Relaxed structures: CuAl with Zn on 2 of 10 Al sites

The cell and atoms relaxed within their starting symmetry. The learned potential PET-MAD chose the sites of any additives.

The crystal (Al4Cu5Zn), relaxed in r2SCAN:
{"group": "C2/m", "cell": {"a": 11.938, "b": 4.065, "c": 6.785, "beta": 124.44}, "sites": [["Al", "4i", 0.1222, 0.5, 0.2422], ["Al", "4i", 0.1557, 0, 0.8497], ["Cu", "2a", 0, 0, 0], ["Cu", "4i", 0.1085, 0, 0.4465], ["Cu", "4i", 0.2428, 0.5, 0.7216], ["Zn", "2d", 0, 0.5, 0.5]]}
